Relaxed surfaces of Ta3Pd7Au2 (I4/mmm)

Miller indices refer to the conventional cell with roughly a = 4.0 Å, c = 24.3 Å. A slab's termination, or an adsorbate's site, needn't be the most stable one. Unless it was free, the lattice is the bulk crystal's, which may come from another functional.

A (001) slab (2 Au, 7 Pd and 3 Ta atoms), relaxed in r2SCAN with the first 4 atoms held:
12
Lattice="3.938 0 0 0 3.938 0 0 0 24.9433" pbc="T T F"
Pd 1.969 0 11.405
Pd 0 1.969 11.405
Au 0 0 13.437
Ta 1.969 1.969 13.423
Pd 1.969 0 7.58
Pd 0 1.969 7.58
Ta 0 0 9.399
Pd 1.969 1.969 9.418
Pd 1.969 0 15.485
Pd 0 1.969 15.485
Ta 0 0 17.39
Au 1.969 1.969 17.608

A (116) slab (10 Au, 35 Pd and 15 Ta atoms), relaxed in r2SCAN:
60
Lattice="5.5692 0 0 0 14.6712 0 0 0 24.0934" pbc="T T F"
Au 2.785 4.892 7.251
Au 2.785 9.796 7.273
Pd 1.402 2.473 7.485
Pd 4.167 2.473 7.485
Pd 1.401 7.378 7.462
Pd 4.168 7.378 7.462
Pd 1.4 12.261 7.51
Pd 4.17 12.261 7.51
Pd 2.785 14.636 7.452
Ta 0 4.915 7.635
Ta 0 9.84 7.653
Ta 0 14.627 7.705
Ta 2.785 3.313 9.595
Ta 2.785 8.235 9.613
Pd 1.41 5.729 9.744
Pd 4.16 5.729 9.744
Ta 2.785 13.107 9.674
Pd 1.4 0.832 9.778
Pd 4.17 0.832 9.778
Au 0 3.284 9.8
Au 0 8.173 9.785
Pd 1.409 10.633 9.779
Pd 4.161 10.633 9.779
Pd 0 13.06 9.792
Ta 0 1.706 12.048
Pd 1.405 4.165 12.047
Pd 4.164 4.165 12.047
Ta 0 6.623 12.045
Au 2.785 6.619 12.032
Ta 0 11.5 12.047
Pd 2.785 11.5 12.047
Pd 1.403 13.917 12.038
Pd 4.166 13.917 12.038
Au 2.785 1.71 12.061
Pd 1.403 9.083 12.056
Pd 4.166 9.083 12.056
Au 0 0.157 14.309
Pd 1.41 2.6 14.349
Pd 4.16 2.6 14.349
Au 0 5.045 14.293
Pd 1.4 7.497 14.316
Pd 4.17 7.497 14.316
Pd 0 9.94 14.302
Pd 1.409 12.368 14.314
Pd 4.161 12.368 14.314
Ta 2.785 9.894 14.42
Ta 2.785 0.095 14.48
Ta 2.785 5.016 14.498
Ta 0 8.373 16.388
Ta 0 13.16 16.441
Ta 0 3.414 16.458
Pd 1.401 0.951 16.631
Pd 4.168 0.951 16.631
Pd 1.402 5.856 16.609
Pd 4.167 5.856 16.609
Pd 2.785 8.364 16.642
Pd 1.4 10.74 16.584
Pd 4.17 10.74 16.584
Au 2.785 3.437 16.843
Au 2.785 13.204 16.82

A (118) slab (10 Au, 35 Pd and 15 Ta atoms), relaxed in r2SCAN:
60
Lattice="5.5692 0 0 2.7846 16.4171 0 0 0 25.1283" pbc="T T F"
Pd 4.155 5.733 7.491
Au 5.763 7.877 7.631
Ta 2.907 8.024 8.056
Pd 4.245 10.311 8.219
Pd 6.999 10.35 8.214
Pd 5.579 12.658 8.524
Ta 2.814 12.621 8.777
Au 2.754 1.076 8.914
Pd 4.173 15.091 8.852
Pd 6.948 15.095 8.85
Ta 5.531 1.058 9.323
Pd 1.314 3.456 9.417
Pd 4.106 3.5 9.396
Au 2.59 5.877 9.69
Ta 5.47 5.91 9.675
Pd 4.209 8.347 10.227
Pd 6.957 8.366 10.217
Ta 5.605 10.822 10.503
Pd 2.808 10.748 10.612
Pd 4.207 13.163 10.959
Pd 6.971 13.151 10.951
Ta 5.565 15.63 11.039
Au 2.779 15.544 11.28
Pd 1.385 1.562 11.506
Pd 4.146 1.566 11.495
Ta 2.751 4.045 11.732
Au 5.53 3.976 11.805
Pd 4.154 6.435 12.136
Pd 1.35 6.451 12.179
Ta 2.785 8.86 12.564
Pd 5.569 8.86 12.564
Pd 4.219 11.27 12.949
Pd 6.984 11.286 12.992
Au 5.608 13.744 13.323
Ta 2.818 13.676 13.397
Pd 4.184 16.158 13.622
Pd 6.993 16.155 13.633
Au 2.79 2.176 13.848
Ta 5.574 2.09 14.09
Pd 1.362 4.558 14.169
Pd 4.167 4.57 14.177
Pd 2.761 6.972 14.517
Ta 5.533 6.899 14.625
Pd 4.182 9.354 14.912
Pd 6.929 9.374 14.901
Au 2.979 11.844 15.439
Ta 5.669 11.811 15.453
Pd 7.033 14.221 15.733
Pd 4.255 14.265 15.711
Ta 2.823 0.245 15.805
Au 5.6 0.227 16.214
Pd 1.396 2.63 16.276
Pd 4.191 2.625 16.278
Ta 2.755 5.099 16.351
Pd 5.559 5.062 16.604
Pd 1.324 7.41 16.91
Pd 4.139 7.37 16.914
Ta 2.662 9.697 17.073
Au 5.375 9.844 17.497
Pd 6.983 11.988 17.637

A (114) slab (10 Au, 35 Pd and 15 Ta atoms), relaxed in r2SCAN with the first 24 atoms held:
60
Lattice="5.5692 0 0 2.7846 13.2844 0 0 0 27.1054" pbc="T T F"
Pd 1.392 2.556 11.242
Pd 4.177 2.556 11.242
Au 2.785 0.138 11.659
Ta 5.569 0.125 11.653
Pd 4.177 10.994 12.071
Pd 6.961 10.994 12.071
Ta 2.785 8.615 12.506
Pd 5.569 8.615 12.506
Pd 1.392 6.236 12.941
Pd 4.177 6.236 12.941
Ta 2.785 3.821 13.359
Au 5.569 3.807 13.353
Pd 1.392 1.389 13.77
Pd 4.177 1.389 13.77
Ta 5.569 12.242 14.181
Au 2.785 12.255 14.187
Pd 4.177 9.827 14.599
Pd 6.961 9.827 14.599
Pd 2.785 7.448 15.034
Ta 5.569 7.448 15.034
Pd 1.392 5.068 15.469
Pd 4.177 5.068 15.469
Au 2.785 2.64 15.881
Ta 5.569 2.653 15.887
Pd 5.569 10.856 7.507
Ta 2.785 10.777 7.774
Pd 4.186 8.526 7.921
Pd 6.953 8.526 7.921
Au 5.569 6.087 8.081
Ta 2.785 6.191 8.459
Pd 1.389 3.761 8.698
Pd 4.18 3.761 8.698
Au 5.569 1.335 8.978
Ta 2.785 1.385 9.274
Pd 4.173 12.242 9.486
Pd 6.966 12.242 9.486
Ta 5.569 9.814 9.893
Pd 2.785 9.739 10.034
Pd 4.199 7.355 10.427
Pd 6.94 7.355 10.427
Ta 5.569 4.982 10.666
Au 2.785 4.952 10.854
Pd 1.377 0.252 16.295
Pd 4.193 0.252 16.295
Au 5.569 11.14 16.678
Ta 2.785 11.093 16.861
Pd 4.166 8.705 17.08
Pd 6.972 8.705 17.08
Ta 2.785 6.283 17.467
Pd 5.569 6.244 17.599
Pd 1.38 3.821 17.969
Pd 4.189 3.821 17.969
Ta 2.785 1.431 18.266
Au 5.569 1.504 18.576
Pd 4.169 12.332 18.822
Pd 6.969 12.332 18.822
Ta 5.569 9.871 19.048
Pd 4.17 7.621 19.509
Pd 6.969 7.621 19.509
Au 2.785 10.034 19.477
